Relaxed structures from a DFT study of the reaction Hf* + NbCl5(g) → [1 Nb in Hf's place, with 1 Cl adsorbed]* + HfCl4(g) at a top Hf atom (originally bonded to 5 O) on bare amorphous HfO2

They can include metastable forms and reference structures, such as a clean host or a free molecule. Learned potentials proposed many of the starting structures, and made any amorphous part.

A slab (ClH6Hf27NbO59), relaxed in r2SCAN+rVV10 with the first 49 atoms held:
94
Lattice="11.0452 0 0 -0.3012 10.8186 0 0 0 30" pbc="T T F"
H 3.936 6.808 6
O 4.147 7.473 6.655
H 0.503 1.544 7.021
H 2.618 3.776 7.005
O 1.034 0.885 7.479
O 1.971 3.436 7.627
H 6.892 8.544 7.691
O 1.544 9.102 7.87
O 9.528 8.735 8.066
Hf 3.057 7.979 8.209
H 4.377 10.627 8.22
O 2.018 6.307 8.3
O 4.565 9.685 8.312
O 6.901 8.257 8.61
Hf -0.088 9.996 8.559
O 10.165 4.413 8.75
Hf 2.333 1.742 8.914
O 4.261 1.958 8.916
Hf 1.026 4.792 8.981
H 6.879 6.044 8.958
O 9.872 0.572 9.287
O 6.962 5.309 9.578
O 7.571 2.533 9.751
Hf 8.725 8.243 9.782
O 1.72 0.124 9.932
Hf 5.617 9.168 10.042
O 1.548 3.061 10.13
Hf 8.717 4.309 10.109
O 3.958 7.954 10.117
Hf 5.618 2.347 10.356
O 9.403 6.454 10.389
O 10.53 9.066 10.431
O 5.564 0.263 10.567
Hf 8.797 1.012 10.78
O 7.66 9.826 10.836
O 0.983 5.385 10.872
O 5.046 4.194 10.951
O 6.887 7.56 10.973
O 9.74 2.813 11.216
Hf 6.206 5.764 11.69
O 1.466 8.172 11.661
Hf 0.733 10.249 11.7
Hf -0.152 6.857 11.828
Hf 0.517 3.438 11.92
O 7.726 4.499 11.956
O 4.279 2.079 12.061
O 6.846 1.814 12.203
Hf 3.387 7.977 12.179
O 5.192 9.052 12.168
O 9.848 0.161 12.339
O 0.887 1.44 12.335
O 4.147 6.117 12.266
O 2.837 10.167 12.546
Hf 5.126 0.294 12.646
O 10.333 5.004 12.611
Hf 3.998 4.073 12.691
Hf 7.371 8.725 12.743
O 9.38 8.072 12.8
O 2.109 3.666 13.13
O 6.729 6.879 13.405
Hf 7.446 3.075 13.641
O 5.744 4.354 13.638
O 6.638 10.435 13.592
O 0.467 9.875 13.742
O 0.39 6.839 13.869
Hf 10.728 1.021 14.038
O -0.08 3.124 14.318
O 3.085 8.045 14.251
O 4.403 0.408 14.521
O 8.715 1.651 14.458
Hf 10.385 5.143 14.598
O 8.375 4.704 14.664
Hf 10.229 8.508 14.745
O 3.49 4.812 14.765
Hf 2.316 10.173 14.848
O 7.927 8.634 14.905
O 1.568 1.199 15.014
O 6.169 2.472 15.142
Hf 1.964 3.286 15.114
Hf 7.543 6.509 15.188
Hf 7.646 10.729 15.277
O 9.688 10.405 15.43
Nb 2.121 6.868 15.517
O 9.545 6.751 15.658
Hf 5.135 4.114 15.769
O 1.058 5.042 15.766
O 1.006 8.423 15.858
O 3.6 2.679 16.116
O 6.172 5.728 16.276
Hf 4.837 0.972 16.415
O 6.595 0.051 16.631
O 3.094 10.497 16.653
O 3.118 6.771 16.895
Cl 5.637 2.93 18.051

A slab (ClH6Hf27NbO59), relaxed in r2SCAN+rVV10 with the first 49 atoms held:
94
Lattice="11.0452 0 0 -0.3012 10.8186 0 0 0 30" pbc="T T F"
H 3.936 6.808 6
O 4.147 7.473 6.655
H 0.503 1.544 7.021
H 2.618 3.776 7.005
O 1.034 0.885 7.479
O 1.971 3.436 7.627
H 6.892 8.544 7.691
O 1.544 9.102 7.87
O 9.528 8.735 8.066
Hf 3.057 7.979 8.209
H 4.377 10.627 8.22
O 2.018 6.307 8.3
O 4.565 9.685 8.312
O 6.901 8.257 8.61
Hf -0.088 9.996 8.559
O 10.165 4.413 8.75
Hf 2.333 1.742 8.914
O 4.261 1.958 8.916
Hf 1.026 4.792 8.981
H 6.879 6.044 8.958
O 9.872 0.572 9.287
O 6.962 5.309 9.578
O 7.571 2.533 9.751
Hf 8.725 8.243 9.782
O 1.72 0.124 9.932
Hf 5.617 9.168 10.042
O 1.548 3.061 10.13
Hf 8.717 4.309 10.109
O 3.958 7.954 10.117
Hf 5.618 2.347 10.356
O 9.403 6.454 10.389
O 10.53 9.066 10.431
O 5.564 0.263 10.567
Hf 8.797 1.012 10.78
O 7.66 9.826 10.836
O 0.983 5.385 10.872
O 5.046 4.194 10.951
O 6.887 7.56 10.973
O 9.74 2.813 11.216
Hf 6.206 5.764 11.69
O 1.466 8.172 11.661
Hf 0.733 10.249 11.7
Hf -0.152 6.857 11.828
Hf 0.517 3.438 11.92
O 7.726 4.499 11.956
O 4.279 2.079 12.061
O 6.846 1.814 12.203
Hf 3.387 7.977 12.179
O 5.192 9.052 12.168
O 9.97 0.164 12.258
O 0.977 1.483 12.354
O 4.173 6.106 12.398
Hf 5.148 0.302 12.65
O 10.31 5.023 12.609
O 2.868 10.176 12.567
Hf 3.99 3.973 12.783
O 9.347 8.106 12.76
Hf 7.353 8.702 12.761
O 2.04 3.994 13.136
O 6.736 6.85 13.432
Hf 7.557 3.101 13.554
O 6.645 10.447 13.58
O 5.815 4.249 13.693
O 0.471 9.884 13.74
O 0.329 6.946 13.856
Hf 10.778 1.018 13.997
O 2.986 8.099 14.24
O 8.842 1.667 14.277
O -0.057 3.145 14.334
O 4.428 0.507 14.547
Hf 10.421 5.198 14.575
O 8.417 4.707 14.675
Hf 10.147 8.547 14.723
Hf 2.342 10.192 14.79
O 3.698 3.718 14.929
O 7.924 8.666 14.889
O 1.644 1.189 14.989
Hf 7.959 0.031 15.236
O 6.546 2.241 15.204
Hf 7.538 6.467 15.225
Hf 1.8 3.199 15.286
O 9.662 10.464 15.391
O 1.168 5.209 15.593
Nb 1.992 7.047 15.572
O 9.529 6.772 15.654
Hf 5.449 3.783 15.883
O 0.874 8.538 15.939
O 6.299 5.531 16.366
Hf 4.964 0.678 16.485
O 3.136 10.287 16.603
O 6.422 10.665 16.719
O 3.163 6.827 16.797
O 4.773 2.502 17.196
Cl 1.373 2.911 17.597

A slab (ClH6Hf27NbO59), relaxed in r2SCAN+rVV10 with the first 49 atoms held:
94
Lattice="11.0452 0 0 -0.3012 10.8186 0 0 0 30" pbc="T T F"
H 3.936 6.808 6
O 4.147 7.473 6.655
H 0.503 1.544 7.021
H 2.618 3.776 7.005
O 1.034 0.885 7.479
O 1.971 3.436 7.627
H 6.892 8.544 7.691
O 1.544 9.102 7.87
O 9.528 8.735 8.066
Hf 3.057 7.979 8.209
H 4.377 10.627 8.22
O 2.018 6.307 8.3
O 4.565 9.685 8.312
O 6.901 8.257 8.61
Hf -0.088 9.996 8.559
O 10.165 4.413 8.75
Hf 2.333 1.742 8.914
O 4.261 1.958 8.916
Hf 1.026 4.792 8.981
H 6.879 6.044 8.958
O 9.872 0.572 9.287
O 6.962 5.309 9.578
O 7.571 2.533 9.751
Hf 8.725 8.243 9.782
O 1.72 0.124 9.932
Hf 5.617 9.168 10.042
O 1.548 3.061 10.13
Hf 8.717 4.309 10.109
O 3.958 7.954 10.117
Hf 5.618 2.347 10.356
O 9.403 6.454 10.389
O 10.53 9.066 10.431
O 5.564 0.263 10.567
Hf 8.797 1.012 10.78
O 7.66 9.826 10.836
O 0.983 5.385 10.872
O 5.046 4.194 10.951
O 6.887 7.56 10.973
O 9.74 2.813 11.216
Hf 6.206 5.764 11.69
O 1.466 8.172 11.661
Hf 0.733 10.249 11.7
Hf -0.152 6.857 11.828
Hf 0.517 3.438 11.92
O 7.726 4.499 11.956
O 4.279 2.079 12.061
O 6.846 1.814 12.203
Hf 3.387 7.977 12.179
O 5.192 9.052 12.168
O 9.928 0.131 12.297
O 0.947 1.467 12.353
O 4.11 6.124 12.354
O 2.865 10.208 12.536
Hf 5.171 0.297 12.625
O 10.294 5.043 12.588
Hf 3.95 3.957 12.753
Hf 7.385 8.712 12.751
O 9.416 8.057 12.856
O 1.984 4.11 13.164
O 6.738 6.905 13.416
O 5.714 4.463 13.64
O 6.655 10.406 13.618
Hf 7.389 3.115 13.671
O 0.509 9.827 13.778
O 0.508 6.855 13.866
Hf 10.71 0.986 14.006
O 2.983 8.149 14.236
O 10.923 3.085 14.257
O 8.712 1.613 14.405
O 4.465 0.559 14.471
Hf 10.37 5.113 14.549
O 8.387 4.679 14.665
O 3.68 3.245 14.761
Hf 10.257 8.513 14.79
Hf 2.448 10.288 14.792
O 7.973 8.638 14.94
O 1.559 1.153 14.96
O 6.25 2.579 15.225
Hf 1.771 3.147 15.231
Hf 7.584 6.5 15.187
Nb 2.028 6.817 15.304
Hf 7.679 10.733 15.295
O 9.719 10.406 15.445
O 1.028 5.1 15.642
O 9.584 6.727 15.608
Hf 5.072 4.271 15.921
O 3.529 5.868 15.861
O 1.018 8.19 16.069
Hf 4.99 1.155 16.373
O 6.362 5.732 16.416
O 3.197 10.632 16.574
O 6.672 0.17 16.688
O 4.737 2.928 17.272
Cl 1.483 2.837 17.565
